Relaxed structures: La2Y2Ge2O

In La2Y2Ge2O, one O atom in 5 was replaced by B, N or Cl. All runs used one cell of 35 atoms, in which the atoms and the lattice relaxed.

B substituting for O in La2Y2Ge2O (I4/mmm), 1 in 5, relaxed in r2SCAN:
{"group": "I4/m", "cell": {"a": 10.361, "c": 16.281}, "sites": [["B", "2a", 0, 0, 0], ["Ge", "4e", 0, 0, 0.3714], ["Ge", "16i", 0.102, 0.305, 0.1296], ["La", "4e", 0, 0, 0.168], ["La", "16i", 0.0986, 0.299, 0.3235], ["O", "8h", 0.094, 0.2977, 0.5], ["Y", "4c", 0, 0.5, 0], ["Y", "8h", 0.101, 0.8016, 0.5], ["Y", "8h", 0.103, 0.7945, 0]]}

B substituting for O in La2Y2Ge2O (I4/mmm), 1 in 5, relaxed in PBEsol:
{"group": "I4/m", "cell": {"a": 10.249, "c": 16.059}, "sites": [["B", "2a", 0, 0, 0], ["Ge", "4e", 0, 0, 0.371], ["Ge", "16i", 0.1013, 0.3036, 0.1301], ["La", "4e", 0, 0, 0.1689], ["La", "16i", 0.0986, 0.2992, 0.3244], ["O", "8h", 0.0939, 0.298, 0.5], ["Y", "4c", 0, 0.5, 0], ["Y", "8h", 0.1012, 0.8018, 0.5], ["Y", "8h", 0.1032, 0.7937, 0]]}

B substituting for O in La2Y2Ge2O (I4/mmm), 1 in 5, relaxed in HSE06:
{"group": "I4/m", "cell": {"a": 10.334, "c": 16.315}, "sites": [["B", "2a", 0, 0, 0], ["Ge", "4e", 0, 0, 0.3713], ["Ge", "16i", 0.1019, 0.3051, 0.1298], ["La", "4e", 0, 0, 0.1676], ["La", "16i", 0.0989, 0.2997, 0.3237], ["O", "8h", 0.0942, 0.2976, 0.5], ["Y", "4c", 0, 0.5, 0], ["Y", "8h", 0.1009, 0.8013, 0.5], ["Y", "8h", 0.1031, 0.7946, 0]]}

N substituting for O in La2Y2Ge2O (I4/mmm), 1 in 5, relaxed in r2SCAN:
{"group": "I4/m", "cell": {"a": 10.253, "c": 16.329}, "sites": [["Ge", "4e", 0, 0, 0.3704], ["Ge", "16i", 0.1009, 0.3021, 0.1294], ["La", "4e", 0, 0, 0.1718], ["La", "16i", 0.0997, 0.3, 0.324], ["N", "2a", 0, 0, 0], ["O", "8h", 0.0984, 0.2996, 0.5], ["Y", "4c", 0, 0.5, 0], ["Y", "8h", 0.0994, 0.801, 0], ["Y", "8h", 0.1007, 0.8005, 0.5]]}

N substituting for O in La2Y2Ge2O (I4/mmm), 1 in 5, relaxed in PBEsol:
{"group": "I4/m", "cell": {"a": 10.151, "c": 16.091}, "sites": [["Ge", "4e", 0, 0, 0.3696], ["Ge", "16i", 0.1007, 0.3018, 0.1303], ["La", "4e", 0, 0, 0.1708], ["La", "16i", 0.0998, 0.2999, 0.325], ["N", "2a", 0, 0, 0], ["O", "8h", 0.0984, 0.2996, 0.5], ["Y", "4c", 0, 0.5, 0], ["Y", "8h", 0.0996, 0.8006, 0], ["Y", "8h", 0.1007, 0.8006, 0.5]]}

N substituting for O in La2Y2Ge2O (I4/mmm), 1 in 5, relaxed in HSE06:
{"group": "I4/m", "cell": {"a": 10.227, "c": 16.353}, "sites": [["Ge", "4e", 0, 0, 0.3702], ["Ge", "16i", 0.101, 0.3021, 0.1297], ["La", "4e", 0, 0, 0.1718], ["La", "16i", 0.0998, 0.3002, 0.3242], ["N", "2a", 0, 0, 0], ["O", "8h", 0.0984, 0.2996, 0.5], ["Y", "4c", 0, 0.5, 0], ["Y", "8h", 0.0994, 0.8012, 0], ["Y", "8h", 0.1008, 0.8004, 0.5]]}

Cl substituting for O in La2Y2Ge2O (I4/mmm), 1 in 5, relaxed in r2SCAN:
{"group": "I4/m", "cell": {"a": 10.381, "c": 16.296}, "sites": [["Cl", "2a", 0, 0, 0], ["Ge", "4e", 0, 0, 0.3715], ["Ge", "16i", 0.1008, 0.3013, 0.1287], ["La", "4e", 0, 0, 0.1785], ["La", "16i", 0.1002, 0.2984, 0.3238], ["O", "8h", 0.0923, 0.2968, 0.5], ["Y", "4c", 0, 0.5, 0], ["Y", "8h", 0.1002, 0.802, 0.5], ["Y", "8h", 0.1083, 0.7847, 0]]}

Cl substituting for O in La2Y2Ge2O (I4/mmm), 1 in 5, relaxed in PBEsol:
{"group": "I4/m", "cell": {"a": 10.274, "c": 16.051}, "sites": [["Cl", "2a", 0, 0, 0], ["Ge", "4e", 0, 0, 0.3708], ["Ge", "16i", 0.1007, 0.3008, 0.1295], ["La", "4e", 0, 0, 0.1773], ["La", "16i", 0.0999, 0.2988, 0.325], ["O", "8h", 0.0919, 0.2971, 0.5], ["Y", "4c", 0, 0.5, 0], ["Y", "8h", 0.1008, 0.8022, 0.5], ["Y", "8h", 0.1076, 0.7848, 0]]}

Cl substituting for O in La2Y2Ge2O (I4/mmm), 1 in 5, relaxed in HSE06:
{"group": "I4/m", "cell": {"a": 10.348, "c": 16.343}, "sites": [["Cl", "2a", 0, 0, 0], ["Ge", "4e", 0, 0, 0.371], ["Ge", "16i", 0.1008, 0.3012, 0.1288], ["La", "4e", 0, 0, 0.178], ["La", "16i", 0.1, 0.298, 0.3237], ["O", "8h", 0.0926, 0.2967, 0.5], ["Y", "4c", 0, 0.5, 0], ["Y", "8h", 0.1, 0.8018, 0.5], ["Y", "8h", 0.1082, 0.7849, 0]]}
